Relaxed structures from a DFT study of a Si vacancy near the interface of SiO2 on 4H-SiC(11-20)

They can include metastable forms and reference structures, such as a clean host or a free molecule. Learned potentials proposed many of the starting structures, and made any amorphous part.

A periodic cell (C80H4O57Si105, net moment 2 μB), relaxed in r2SCAN:
246
Lattice="10.6618 0 0 0 10.0772 0 0.455 0.5969 26.1351" pbc="T T T"
C 8.072 2.16 0.528
Si 2.755 0.197 0.611
C 2.787 2.12 0.576
C 6.38 9.562 0.627
Si 8.074 0.258 0.737
Si 4.542 5.234 0.714
C 4.518 7.121 0.655
Si 6.308 7.673 0.684
Si 0.983 2.675 0.765
Si 6.301 2.779 0.757
C 0.898 4.573 0.779
C 6.311 4.653 0.823
Si 9.887 5.4 0.794
C 10.005 7.27 0.762
C 1.032 9.559 0.764
Si 1.133 7.714 0.895
Si 8.987 2.776 2.141
Si 0.071 0.214 2.243
Si 5.395 0.203 2.16
C 5.429 2.085 2.23
Si 3.665 2.712 2.17
C 3.656 4.593 2.232
Si 3.686 7.75 2.245
C 3.632 9.653 2.173
C 0.083 2.099 2.261
C 8.992 4.672 2.277
Si 1.883 5.203 2.284
Si 7.212 5.278 2.328
C 7.22 7.181 2.27
Si 9.004 7.821 2.263
C 8.939 9.706 2.277
C 1.949 7.073 2.372
Si 2.781 0.208 3.724
C 2.759 2.091 3.715
C 8.109 2.135 3.729
Si 8.041 0.252 3.823
Si 0.987 2.718 3.788
Si 6.32 2.693 3.766
C 0.996 4.602 3.818
C 6.321 4.596 3.827
Si 4.556 5.224 3.777
Si 9.887 5.258 3.812
C 4.586 7.124 3.766
C 9.885 7.159 3.805
Si 1.014 7.755 3.832
Si 6.316 7.82 3.823
C 0.998 9.642 3.771
C 6.195 9.742 3.85
C 5.238 0.332 4.91
C 5.413 1.873 5.225
C 3.85 9.718 5.218
Si 0.114 0.197 5.323
C 0.118 2.087 5.322
Si 3.67 2.669 5.264
Si 9.011 2.734 5.291
C 3.687 4.562 5.303
C 9 4.624 5.334
Si 1.921 5.227 5.333
C 1.943 7.144 5.34
Si 3.734 7.78 5.297
Si 8.995 7.769 5.347
C 8.96 9.656 5.342
Si 7.213 5.24 5.353
C 7.204 7.184 5.369
Si 2.877 0.184 6.797
C 2.803 2.067 6.819
C 8.152 2.097 6.834
Si 6.342 2.594 6.809
C 6.337 4.522 6.843
Si 4.575 5.179 6.842
C 4.561 7.072 6.834
C 1.071 9.627 6.824
Si 8.14 0.224 6.927
Si 1.027 2.695 6.857
C 1.031 4.586 6.864
Si 9.917 5.223 6.861
C 9.925 7.119 6.855
Si 1.047 7.739 6.867
Si 6.298 7.75 6.957
C 3.748 9.587 8.332
Si 5.604 10.095 8.287
C 5.494 1.971 8.351
C 0.15 2.058 8.4
Si 3.714 2.644 8.357
Si 9.038 2.689 8.387
C 3.709 4.541 8.384
C 9.04 4.57 8.391
Si 1.933 5.191 8.402
Si 7.253 5.16 8.384
C 1.93 7.089 8.399
C 7.276 7.06 8.402
Si 3.702 7.703 8.37
Si 9.048 7.714 8.399
C 9.072 9.602 8.404
Si 0.185 10.242 8.386
C 2.821 2.032 9.892
C 8.151 2.037 9.92
Si 6.369 2.632 9.91
Si 1.044 2.669 9.946
C 6.376 4.529 9.924
C 1.051 4.557 9.942
Si 4.605 5.172 9.919
Si 9.938 5.192 9.925
C 4.614 7.069 9.893
C 9.948 7.086 9.928
Si 1.058 7.712 9.935
Si 6.397 7.684 9.931
C 1.065 9.604 9.925
C 6.407 9.568 9.913
Si 2.852 10.22 9.893
Si 8.172 10.219 9.931
Si 3.698 2.651 11.426
Si 3.732 7.684 11.426
C 3.717 9.573 11.441
Si 5.479 10.219 11.438
C 5.474 2.031 11.466
C 10.804 2.056 11.509
Si 9.032 2.664 11.46
C 3.721 4.534 11.458
C 9.06 4.551 11.456
Si 1.955 5.186 11.478
Si 7.28 5.168 11.461
C 1.956 7.08 11.462
C 7.308 7.064 11.455
Si 9.077 7.708 11.468
C 9.049 9.595 11.465
Si 10.825 10.234 11.473
C 2.765 2.007 12.908
C 4.675 7.007 12.901
C 8.112 2.02 12.992
Si 6.357 2.656 13.03
C 6.402 4.539 13.019
Si 4.622 5.13 13.003
Si 9.975 5.205 12.973
C 9.981 7.087 13.011
Si 1.101 7.718 13.016
Si 6.411 7.708 12.959
C 1.033 9.594 13.011
C 6.338 9.6 12.981
Si 2.8 10.205 12.981
Si 8.116 10.2 12.992
Si 1.047 2.7 13.063
C 1.107 4.596 13.051
Si 3.593 2.565 14.436
Si 8.998 2.706 14.441
Si 3.882 7.651 14.401
C 9.061 4.585 14.481
Si 7.31 5.272 14.499
C 7.287 7.133 14.509
C 2.1 7.18 14.539
Si 9.046 7.676 14.535
C 3.751 9.492 14.476
C 9.017 9.532 14.474
Si 10.727 10.194 14.513
C 5.38 2.01 14.562
C 10.744 2.012 14.589
C 3.748 4.47 14.589
Si 2.016 5.299 14.604
Si 5.478 10.192 14.576
H 8.529 9.911 15.38
H 2.89 2.051 15.627
O 4.781 7.234 15.739
O 0.984 5.026 15.832
O 6.226 9.438 15.835
O 3.087 9.455 15.803
O 5.494 2.666 15.877
O 6.458 4.978 15.863
Si 10.039 5.287 15.92
O 9.726 6.898 15.861
O 0.588 9.448 15.868
O 8.464 2.314 15.96
O 0.352 2.401 16.003
Si 5.009 4.258 15.991
Si 6.317 7.79 15.979
Si 1.808 8.386 15.964
Si 9.692 2.778 16.946
O 9.617 4.398 17.223
O 4.37 4.6 17.422
O 6.951 7.459 17.442
O 1.664 7.596 17.357
O 9.665 2.041 18.349
Si 7.156 8.109 18.927
Si 4.549 4.295 18.99
Si 1.711 7.797 18.956
O 8.591 8.873 18.988
O 5.843 9.039 19.134
O 3.281 8.062 19.238
O 3.965 2.845 19.308
O 6.115 4.327 19.366
O 0.606 8.918 19.357
O 3.743 10.457 19.623
O 1.383 6.474 19.839
Si 9.304 2.114 19.919
O 3.752 5.362 19.88
Si 4.402 9.032 19.86
Si 9.816 9.212 20.017
O 7.756 2.46 20.167
O 7.182 7.082 20.169
Si 3.288 1.754 20.254
O 1.691 1.968 20.256
O 9.671 0.665 20.487
O 10.165 3.218 20.722
Si 6.865 3.704 20.661
Si 2.464 5.712 20.787
Si 0.985 2.98 21.303
O 1.767 4.389 21.38
O 7.726 4.87 21.357
O 9.703 8.407 21.406
O 4.597 8.653 21.419
Si 7.157 6.355 21.614
O 3.69 1.797 21.816
O 5.784 3.254 21.751
O 3.003 6.62 22.021
O 5.638 6.36 22.188
Si 4.392 7.378 22.393
Si 4.973 2.228 22.676
O 0.987 2.323 22.793
O 8.082 7.021 22.762
Si 8.96 8.375 22.834
O 5.872 0.944 22.998
O 7.969 9.608 23.145
Si 7.165 0.692 23.935
O 8.043 2.062 23.938
O 4.374 7.914 23.914
O 4.506 2.938 24.037
O 10.009 3.807 24.042
O 10.098 8.309 23.989
Si 0.827 3.167 24.161
O 2.192 4.06 24.336
O 7.567 4.606 24.446
Si 8.615 3.342 24.749
Si 3.606 3.706 25.118
Si 3.923 8.387 25.379
Si 10.259 9.016 25.425
O 6.438 10.505 25.391
O 4.29 5.133 25.529
Si 7.747 5.842 25.515
O 7.437 7.47 25.495
O 0.927 9.989 25.534
O 3.818 10.026 25.47
O 0.725 2.49 25.634
O 9.114 10.157 25.554
H 5.996 2.951 25.718
O 9.357 5.691 25.684
O 2.434 7.782 25.712
H 1.875 5.567 26.041

A periodic cell (C80H4O57Si105, charge -1, net moment 3 μB), relaxed in r2SCAN:
246
Lattice="10.6618 0 0 0 10.0772 0 0.455 0.5969 26.1351" pbc="T T T"
C 8.106 2.117 0.513
Si 2.808 0.157 0.62
C 2.826 2.081 0.581
C 6.408 9.528 0.577
Si 8.115 0.21 0.704
Si 4.572 5.19 0.721
C 4.553 7.079 0.658
C 10.053 7.224 0.733
Si 6.345 7.628 0.658
C 1.091 9.517 0.746
Si 1.023 2.638 0.772
Si 6.329 2.722 0.765
C 0.935 4.534 0.774
C 6.336 4.593 0.807
Si 9.921 5.355 0.784
Si 1.177 7.673 0.887
Si 5.444 0.154 2.142
Si 9.023 2.729 2.137
Si 0.13 0.174 2.217
C 5.461 2.039 2.246
Si 3.701 2.671 2.189
C 3.684 4.554 2.236
C 7.275 7.096 2.205
Si 9.043 7.777 2.23
C 3.673 9.619 2.185
C 9.024 9.664 2.21
C 0.122 2.058 2.257
C 9.03 4.62 2.263
Si 1.912 5.166 2.291
Si 7.249 5.221 2.304
Si 3.721 7.718 2.256
C 1.982 7.037 2.369
C 6.448 9.556 3.535
C 2.793 2.064 3.735
C 8.14 2.091 3.715
Si 2.82 0.175 3.751
Si 8.121 0.201 3.758
Si 1.016 2.681 3.794
Si 6.348 2.655 3.787
C 1.014 4.563 3.816
C 6.353 4.571 3.804
Si 4.579 5.197 3.787
Si 9.909 5.218 3.805
C 4.61 7.096 3.774
C 9.913 7.12 3.78
Si 1.036 7.728 3.826
Si 6.372 7.739 3.766
C 1.023 9.616 3.753
Si 0.135 0.17 5.307
C 0.13 2.063 5.326
C 5.464 2.204 5.323
Si 3.69 2.664 5.295
Si 9.015 2.696 5.291
C 3.678 4.576 5.319
C 9.018 4.584 5.33
Si 1.91 5.206 5.339
Si 7.237 5.209 5.334
C 1.916 7.095 5.349
C 7.249 7.107 5.307
Si 3.711 7.739 5.31
Si 9.016 7.742 5.314
C 3.541 9.568 5.295
C 9.013 9.63 5.295
Si 2.812 0.175 6.836
Si 8.117 0.182 6.83
C 2.791 2.067 6.843
C 8.133 2.073 6.841
C 4.584 7.099 6.846
Si 6.351 7.743 6.835
Si 1.019 2.688 6.865
Si 6.348 2.672 6.855
C 1.019 4.577 6.876
C 6.358 4.582 6.878
Si 4.581 5.206 6.851
Si 9.908 5.215 6.861
C 9.91 7.112 6.855
Si 1.027 7.736 6.866
C 1.013 9.623 6.862
C 6.425 9.573 6.979
C 5.457 2.069 8.407
C 10.789 2.07 8.414
Si 3.683 2.689 8.375
Si 9.014 2.692 8.384
C 3.689 4.578 8.396
C 9.023 4.581 8.398
Si 1.915 5.212 8.403
Si 7.247 5.213 8.4
C 1.918 7.108 8.403
C 7.251 7.1 8.39
Si 3.696 7.732 8.373
Si 9.02 7.739 8.387
C 3.681 9.618 8.389
C 9.021 9.626 8.39
Si 5.455 10.255 8.374
Si 10.79 10.253 8.396
C 2.788 2.063 9.914
C 8.119 2.07 9.931
Si 6.341 2.69 9.942
C 6.359 4.579 9.945
Si 4.584 5.209 9.927
Si 9.916 5.214 9.924
C 4.59 7.102 9.907
C 9.922 7.109 9.927
Si 1.032 7.736 9.933
Si 6.365 7.737 9.914
C 1.014 9.627 9.944
C 6.34 9.625 9.944
Si 2.792 10.246 9.921
Si 8.118 10.25 9.918
Si 1.014 2.694 9.953
C 1.029 4.582 9.951
Si 3.668 2.684 11.441
Si 3.704 7.718 11.432
C 5.443 2.071 11.496
C 10.772 2.085 11.522
Si 9.001 2.695 11.465
C 3.695 4.567 11.47
C 9.034 4.584 11.464
Si 1.929 5.215 11.481
Si 7.255 5.213 11.468
C 1.928 7.109 11.469
C 7.278 7.109 11.452
Si 9.049 7.741 11.461
C 3.676 9.608 11.47
C 9.005 9.627 11.464
Si 5.442 10.256 11.469
Si 10.781 10.262 11.48
C 2.734 2.039 12.927
C 4.648 7.041 12.91
C 8.083 2.052 13.004
Si 6.329 2.693 13.047
C 6.377 4.576 13.031
Si 4.596 5.164 13.009
Si 9.948 5.236 12.975
C 9.952 7.118 13.013
Si 1.072 7.748 13.016
Si 6.383 7.744 12.959
C 0.997 9.624 13.023
C 6.304 9.635 13.007
Si 2.764 10.236 12.999
Si 8.083 10.231 12.994
Si 1.016 2.729 13.07
C 1.079 4.626 13.06
Si 3.565 2.598 14.449
Si 8.971 2.735 14.449
Si 3.856 7.684 14.406
C 9.035 4.615 14.489
Si 7.284 5.305 14.505
C 2.073 7.211 14.541
C 7.26 7.165 14.512
Si 9.02 7.707 14.535
C 3.72 9.526 14.494
C 8.986 9.562 14.48
Si 10.696 10.221 14.523
C 5.354 2.044 14.58
C 10.716 2.04 14.599
C 3.722 4.503 14.6
Si 1.989 5.33 14.606
Si 5.448 10.225 14.594
H 8.493 9.938 15.384
H 2.869 2.088 15.646
O 4.756 7.265 15.747
O 0.959 5.059 15.839
O 3.058 9.48 15.823
O 5.467 2.7 15.896
O 6.433 5.012 15.873
Si 10.013 5.318 15.923
O 9.699 6.929 15.866
O 0.558 9.47 15.88
O 6.195 9.469 15.856
O 8.442 2.347 15.974
O 0.331 2.433 16.012
Si 4.984 4.292 15.997
Si 6.293 7.821 15.98
Si 1.781 8.409 15.966
Si 9.673 2.81 16.953
O 9.597 4.431 17.232
O 4.352 4.625 17.436
O 6.938 7.484 17.438
O 1.659 7.601 17.352
O 9.66 2.068 18.354
Si 1.739 7.791 18.949
Si 7.169 8.123 18.921
Si 4.556 4.278 18.991
O 8.617 8.869 18.974
O 3.32 8.033 19.213
O 5.866 9.065 19.152
O 3.997 2.811 19.285
O 6.126 4.312 19.352
O 0.643 8.922 19.351
O 3.712 10.43 19.62
O 1.408 6.473 19.839
Si 9.31 2.108 19.927
O 3.758 5.319 19.908
Si 4.414 9.023 19.858
Si 9.845 9.203 20.003
O 7.198 7.081 20.149
Si 3.301 1.743 20.246
O 1.709 1.99 20.249
O 7.758 2.441 20.18
O 9.692 0.655 20.472
O 10.168 3.204 20.74
Si 6.872 3.696 20.654
Si 2.472 5.703 20.802
Si 0.993 2.974 21.315
O 7.745 4.865 21.326
O 1.75 4.397 21.4
O 9.747 8.382 21.38
O 4.6 8.645 21.415
Si 7.181 6.349 21.594
O 5.785 3.27 21.747
O 3.72 1.781 21.802
O 3.022 6.614 22.027
O 5.661 6.355 22.164
Si 4.416 7.367 22.394
Si 5.004 2.212 22.668
O 8.12 7.003 22.731
O 1.017 2.294 22.791
Si 9.005 8.351 22.813
O 5.929 0.936 22.944
O 8.016 9.591 23.087
Si 7.214 0.666 23.895
O 8.093 2.034 23.911
O 4.418 7.894 23.912
O 4.538 2.891 24.04
O 10.05 3.777 24.042
O 10.144 8.279 23.962
Si 0.865 3.133 24.169
O 2.235 4.016 24.331
O 7.601 4.566 24.425
Si 8.651 3.307 24.749
Si 3.644 3.663 25.13
O 6.486 10.445 25.33
Si 3.969 8.353 25.388
Si 10.306 8.981 25.408
O 4.323 5.094 25.526
Si 7.767 5.794 25.506
O 7.445 7.416 25.452
O 0.97 9.958 25.519
O 3.879 9.992 25.473
O 9.148 10.114 25.508
O 0.764 2.454 25.636
H 6.026 2.876 25.729
O 9.379 5.651 25.679
O 2.478 7.746 25.699
H 1.92 5.53 26.042

A periodic cell (C80H4O57Si105, charge +1, net moment 1 μB), relaxed in r2SCAN:
246
Lattice="10.6618 0 0 0 10.0772 0 0.455 0.5969 26.1351" pbc="T T T"
C 8.076 2.151 0.523
Si 2.76 0.193 0.602
C 2.791 2.115 0.573
C 4.525 7.116 0.649
C 6.385 9.556 0.617
Si 8.079 0.25 0.724
Si 6.306 2.772 0.746
Si 4.548 5.228 0.703
Si 6.315 7.666 0.667
Si 0.988 2.668 0.756
C 0.905 4.566 0.776
C 6.317 4.645 0.813
Si 9.895 5.391 0.783
C 10.015 7.261 0.754
C 1.038 9.552 0.758
Si 1.142 7.707 0.885
Si 5.399 0.196 2.146
Si 8.991 2.766 2.126
Si 0.076 0.208 2.231
C 5.431 2.077 2.225
Si 3.669 2.708 2.16
C 3.663 4.589 2.228
Si 3.694 7.746 2.233
Si 9.015 7.809 2.248
C 3.637 9.649 2.17
C 0.087 2.092 2.257
C 8.998 4.661 2.27
Si 1.891 5.196 2.276
Si 7.219 5.269 2.312
C 7.23 7.172 2.257
C 8.946 9.694 2.27
C 1.961 7.066 2.365
Si 2.787 0.208 3.715
C 2.762 2.092 3.715
C 8.109 2.121 3.721
Si 8.043 0.24 3.801
Si 0.988 2.711 3.78
Si 6.32 2.684 3.753
C 1.005 4.594 3.817
C 6.326 4.585 3.817
Si 4.562 5.223 3.766
Si 9.897 5.237 3.802
C 4.596 7.122 3.761
C 9.905 7.139 3.792
Si 1.031 7.746 3.82
Si 6.326 7.812 3.796
C 1.005 9.635 3.766
C 6.2 9.735 3.847
C 5.243 0.331 4.906
C 5.41 1.874 5.224
C 3.853 9.723 5.216
Si 0.13 0.189 5.312
C 0.115 2.076 5.323
Si 3.67 2.676 5.259
Si 9.002 2.701 5.281
C 3.697 4.577 5.307
C 9.006 4.594 5.335
Si 1.926 5.227 5.328
Si 7.227 5.208 5.332
C 1.96 7.144 5.341
C 7.241 7.15 5.328
Si 9.027 7.741 5.322
Si 3.748 7.793 5.282
C 8.971 9.628 5.322
Si 2.877 0.196 6.789
C 8.112 2.028 6.838
C 2.803 2.076 6.821
Si 6.324 2.593 6.801
C 6.346 4.521 6.841
Si 4.591 5.196 6.839
C 4.615 7.133 6.835
C 1.072 9.627 6.826
Si 1.022 2.696 6.854
C 1.035 4.586 6.862
Si 9.921 5.211 6.856
C 9.934 7.111 6.852
Si 1.058 7.737 6.862
Si 6.395 7.683 6.893
Si 8.176 10.229 6.893
C 3.741 9.598 8.341
C 5.481 2.016 8.375
C 10.802 2.06 8.399
Si 3.692 2.674 8.362
Si 9.023 2.673 8.392
C 3.713 4.568 8.382
C 9.035 4.561 8.385
Si 1.931 5.2 8.401
Si 7.254 5.158 8.386
C 1.944 7.099 8.395
C 7.281 7.077 8.398
Si 3.716 7.712 8.379
Si 9.064 7.704 8.401
C 9.052 9.595 8.402
Si 0.182 10.248 8.383
Si 5.505 10.214 8.433
C 2.813 2.048 9.895
C 8.144 2.046 9.93
Si 6.371 2.663 9.94
C 1.051 4.565 9.94
C 6.377 4.551 9.929
Si 4.602 5.187 9.929
Si 9.937 5.19 9.928
C 4.616 7.083 9.9
C 9.951 7.087 9.928
Si 1.062 7.715 9.938
Si 6.393 7.695 9.94
C 1.052 9.61 9.924
C 6.393 9.586 9.935
Si 2.831 10.237 9.915
Si 8.167 10.232 9.946
Si 1.034 2.679 9.952
Si 3.692 2.667 11.438
Si 3.729 7.696 11.438
C 5.469 2.048 11.478
C 10.8 2.066 11.513
Si 9.03 2.676 11.474
C 3.719 4.548 11.461
C 9.058 4.562 11.458
Si 1.951 5.196 11.484
Si 7.281 5.184 11.473
C 1.955 7.091 11.464
C 7.307 7.082 11.454
Si 9.079 7.716 11.474
C 3.708 9.588 11.451
C 9.043 9.604 11.467
Si 5.468 10.237 11.476
Si 10.819 10.246 11.483
C 2.762 2.021 12.915
C 4.673 7.022 12.906
C 8.11 2.033 12.998
Si 6.356 2.673 13.048
C 6.401 4.554 13.022
Si 4.62 5.143 13.014
Si 9.974 5.216 12.982
C 9.979 7.099 13.012
Si 1.099 7.728 13.024
Si 6.408 7.721 12.97
C 1.027 9.606 13.014
C 6.334 9.613 12.997
Si 2.792 10.219 12.998
Si 8.113 10.213 13.004
Si 1.044 2.712 13.073
C 1.105 4.608 13.053
Si 3.59 2.579 14.448
Si 3.88 7.664 14.411
Si 8.997 2.719 14.452
C 9.06 4.597 14.485
Si 7.31 5.284 14.508
C 7.286 7.144 14.513
C 2.097 7.192 14.542
Si 9.045 7.687 14.544
C 3.746 9.506 14.488
C 9.014 9.543 14.479
Si 10.723 10.206 14.523
C 5.379 2.024 14.574
C 10.742 2.024 14.596
C 3.747 4.483 14.594
Si 2.015 5.311 14.612
Si 5.473 10.206 14.598
H 8.526 9.922 15.386
H 2.882 2.06 15.632
O 4.781 7.242 15.741
O 0.982 5.034 15.834
O 6.224 9.446 15.847
O 3.085 9.46 15.813
O 5.482 2.677 15.888
O 6.456 4.986 15.866
Si 10.038 5.296 15.931
O 9.727 6.908 15.862
O 0.587 9.456 15.871
O 8.46 2.325 15.964
O 0.348 2.413 16.006
Si 5.005 4.272 16.005
Si 6.316 7.798 15.992
Si 1.804 8.392 15.977
Si 9.688 2.785 16.957
O 9.613 4.407 17.227
O 4.364 4.617 17.429
O 6.956 7.457 17.443
O 1.658 7.592 17.358
O 9.663 2.042 18.353
Si 7.162 8.109 18.931
Si 4.546 4.295 18.998
Si 1.715 7.793 18.961
O 8.598 8.871 18.982
O 5.847 9.036 19.132
O 3.287 8.057 19.227
O 3.96 2.842 19.296
O 6.114 4.321 19.364
O 0.612 8.917 19.357
O 3.742 10.453 19.616
O 1.386 6.471 19.844
Si 9.302 2.108 19.926
O 3.754 5.358 19.893
Si 4.404 9.029 19.855
Si 9.82 9.208 20.014
Si 3.285 1.75 20.244
O 1.688 1.966 20.248
O 7.752 2.451 20.169
O 7.19 7.081 20.171
O 9.673 0.659 20.489
O 10.161 3.213 20.728
Si 6.865 3.698 20.659
Si 2.462 5.707 20.796
Si 0.985 2.974 21.299
O 1.764 4.385 21.387
O 7.729 4.863 21.353
O 9.703 8.397 21.4
O 4.596 8.649 21.414
Si 7.162 6.347 21.612
O 3.688 1.795 21.807
O 5.784 3.254 21.753
O 3.003 6.616 22.029
O 5.642 6.355 22.185
Si 4.396 7.372 22.386
Si 4.972 2.221 22.666
O 0.991 2.311 22.79
O 8.087 7.007 22.766
Si 8.964 8.362 22.827
O 5.871 0.935 22.989
O 7.972 9.594 23.147
Si 7.163 0.681 23.921
O 8.046 2.048 23.934
O 4.388 7.91 23.91
O 4.509 2.921 24.037
O 10.014 3.8 24.04
O 10.105 8.297 23.982
Si 0.831 3.156 24.153
O 2.192 4.053 24.338
O 7.568 4.594 24.44
Si 8.619 3.331 24.734
Si 3.61 3.699 25.107
Si 3.931 8.382 25.368
Si 10.269 9.007 25.412
O 6.441 10.498 25.385
O 4.294 5.125 25.525
Si 7.753 5.835 25.499
O 7.444 7.462 25.486
O 0.938 9.979 25.529
O 3.825 10.021 25.468
O 0.728 2.48 25.631
O 9.125 10.148 25.551
H 5.997 2.938 25.713
O 9.361 5.684 25.678
O 2.444 7.773 25.709
H 1.884 5.557 26.038

A periodic cell (C80H4O57Si105, charge -1, net moment 1 μB), relaxed in r2SCAN:
246
Lattice="10.6618 0 0 0 10.0772 0 0.455 0.5969 26.1351" pbc="T T T"
C 8.065 2.163 0.534
Si 2.748 0.197 0.621
C 2.779 2.121 0.579
C 6.372 9.564 0.636
Si 4.534 5.234 0.724
C 4.509 7.122 0.66
Si 6.301 7.674 0.697
Si 8.066 0.26 0.751
Si 0.975 2.678 0.776
Si 6.294 2.781 0.768
C 0.89 4.576 0.784
C 6.304 4.654 0.831
Si 9.879 5.402 0.806
C 9.995 7.273 0.769
C 1.023 9.562 0.771
Si 1.124 7.717 0.905
Si 5.387 0.203 2.172
C 5.423 2.086 2.236
Si 3.659 2.711 2.18
Si 8.98 2.78 2.157
C 3.648 4.593 2.235
C 3.624 9.653 2.178
Si 0.062 0.216 2.256
C 0.076 2.101 2.266
C 8.985 4.676 2.283
Si 1.875 5.205 2.294
Si 7.205 5.281 2.342
C 7.21 7.183 2.278
Si 3.677 7.75 2.257
Si 8.993 7.826 2.278
C 8.93 9.71 2.286
C 1.939 7.075 2.377
Si 2.771 0.204 3.736
C 2.753 2.087 3.716
C 8.105 2.14 3.737
Si 8.033 0.255 3.846
Si 0.982 2.718 3.797
Si 6.316 2.696 3.778
C 0.987 4.605 3.822
C 6.315 4.598 3.834
Si 4.55 5.222 3.786
Si 9.879 5.269 3.823
C 4.577 7.121 3.77
C 9.87 7.17 3.815
Si 1.001 7.759 3.843
Si 6.308 7.821 3.845
C 0.986 9.645 3.779
C 6.187 9.743 3.854
C 5.23 0.334 4.909
C 5.41 1.87 5.227
C 3.845 9.714 5.22
Si 10.752 0.198 5.339
C 0.116 2.09 5.324
Si 3.668 2.662 5.27
Si 9.014 2.749 5.303
C 3.679 4.55 5.3
C 8.995 4.637 5.335
Si 1.918 5.226 5.339
C 1.932 7.142 5.34
Si 3.726 7.769 5.309
Si 7.203 5.255 5.367
C 7.181 7.192 5.39
Si 8.968 7.785 5.367
C 8.934 9.672 5.369
Si 2.879 0.179 6.809
C 2.802 2.064 6.819
C 8.172 2.136 6.836
Si 6.349 2.595 6.824
C 6.331 4.522 6.845
Si 4.564 5.166 6.844
C 4.527 7.029 6.83
C 1.069 9.626 6.821
Si 1.029 2.692 6.861
C 1.029 4.585 6.865
Si 9.914 5.227 6.865
C 9.921 7.122 6.857
Si 1.04 7.741 6.871
Si 8.065 0.265 6.978
Si 6.236 7.775 7.005
Si 5.733 10.008 8.149
C 5.493 1.966 8.345
C 3.763 9.588 8.316
C 0.158 2.053 8.403
Si 3.731 2.632 8.357
Si 9.049 2.693 8.384
C 3.703 4.53 8.387
C 9.048 4.569 8.396
Si 1.936 5.191 8.401
Si 7.257 5.155 8.385
C 7.283 7.034 8.407
C 1.925 7.088 8.401
Si 3.701 7.71 8.36
Si 9.04 7.717 8.398
C 9.09 9.602 8.407
Si 0.188 10.234 8.387
C 2.825 2.026 9.89
C 8.156 2.032 9.915
Si 6.365 2.617 9.888
Si 1.053 2.664 9.941
C 6.379 4.519 9.924
C 1.054 4.553 9.942
Si 4.61 5.166 9.909
Si 9.941 5.193 9.923
C 4.618 7.064 9.885
C 9.951 7.085 9.93
Si 1.059 7.714 9.931
Si 6.406 7.681 9.916
C 1.079 9.603 9.924
C 6.428 9.554 9.887
Si 2.872 10.212 9.867
Si 8.18 10.211 9.919
Si 3.705 2.643 11.415
Si 9.034 2.658 11.449
Si 3.74 7.68 11.412
C 3.728 9.567 11.429
Si 5.492 10.208 11.4
C 5.478 2.022 11.459
C 10.808 2.051 11.507
C 3.725 4.528 11.454
C 9.064 4.545 11.454
Si 1.961 5.182 11.471
Si 7.283 5.162 11.451
C 1.962 7.076 11.46
C 7.313 7.056 11.453
Si 9.08 7.706 11.462
C 9.059 9.592 11.464
Si 10.834 10.229 11.464
C 2.769 2.001 12.903
C 4.681 7.001 12.895
Si 6.417 7.704 12.946
C 8.116 2.015 12.987
Si 6.36 2.648 13.015
C 6.406 4.531 13.015
C 1.111 4.592 13.048
Si 4.627 5.124 12.992
Si 9.979 5.2 12.965
C 9.987 7.082 13.009
Si 1.107 7.714 13.007
C 1.043 9.59 13.007
C 6.345 9.595 12.963
Si 2.81 10.199 12.963
Si 8.123 10.194 12.979
Si 1.052 2.694 13.054
Si 3.598 2.559 14.425
Si 9.001 2.7 14.431
Si 3.888 7.646 14.389
C 9.065 4.58 14.477
Si 7.312 5.267 14.49
C 7.291 7.128 14.504
C 2.106 7.175 14.535
Si 9.051 7.673 14.527
C 3.759 9.487 14.462
C 9.022 9.528 14.469
Si 10.733 10.189 14.502
C 5.384 2.004 14.55
C 10.747 2.008 14.584
C 3.752 4.464 14.584
Si 2.02 5.294 14.595
Si 5.485 10.187 14.554
H 8.536 9.908 15.375
H 2.9 2.049 15.622
O 4.784 7.234 15.736
O 0.989 5.025 15.829
O 6.231 9.437 15.823
O 3.092 9.456 15.791
O 5.505 2.661 15.867
O 6.462 4.978 15.861
Si 10.042 5.284 15.91
O 9.727 6.894 15.86
Si 1.815 8.386 15.949
O 0.593 9.447 15.864
O 8.467 2.312 15.955
O 0.356 2.396 16.002
Si 5.015 4.251 15.976
Si 6.321 7.79 15.965
Si 9.695 2.778 16.935
O 9.624 4.398 17.219
O 4.377 4.588 17.415
O 6.947 7.466 17.439
O 1.672 7.604 17.352
O 9.66 2.047 18.345
Si 1.712 7.8 18.947
Si 7.153 8.11 18.921
Si 4.553 4.294 18.982
O 8.589 8.875 18.994
O 5.843 9.043 19.142
O 3.28 8.067 19.244
O 3.961 2.85 19.315
O 6.117 4.322 19.367
O 0.604 8.915 19.358
O 3.744 10.461 19.626
O 1.386 6.473 19.83
Si 9.306 2.12 19.915
O 3.759 5.368 19.869
Si 4.402 9.035 19.864
Si 9.815 9.215 20.019
O 7.759 2.462 20.177
O 7.178 7.08 20.163
Si 3.289 1.756 20.26
O 1.691 1.964 20.263
O 9.676 0.671 20.482
O 10.169 3.224 20.716
Si 6.863 3.705 20.666
Si 2.47 5.714 20.776
Si 0.985 2.983 21.304
O 1.776 4.389 21.368
O 7.721 4.875 21.36
O 9.704 8.418 21.412
O 4.593 8.66 21.424
Si 7.153 6.361 21.613
O 3.691 1.796 21.821
O 5.779 3.257 21.753
O 3.003 6.623 22.013
O 5.634 6.369 22.187
Si 4.387 7.384 22.399
Si 4.972 2.232 22.685
O 0.983 2.333 22.795
O 8.079 7.031 22.756
Si 8.957 8.384 22.841
O 5.874 0.951 23.004
O 7.965 9.617 23.144
Si 7.165 0.698 23.947
O 8.041 2.069 23.943
O 4.36 7.916 23.918
O 4.5 2.945 24.04
O 10.003 3.811 24.045
O 10.091 8.315 23.996
Si 0.822 3.175 24.169
O 2.189 4.064 24.335
O 7.564 4.613 24.451
Si 8.611 3.348 24.765
Si 3.6 3.708 25.129
Si 3.914 8.388 25.39
Si 10.248 9.02 25.438
O 6.433 10.508 25.396
O 4.286 5.136 25.531
Si 7.74 5.844 25.529
O 7.429 7.472 25.5
O 0.914 9.995 25.54
O 3.809 10.028 25.473
O 0.721 2.495 25.637
O 9.101 10.161 25.558
H 5.992 2.957 25.724
O 9.351 5.694 25.69
O 2.423 7.786 25.716
H 1.867 5.57 26.047
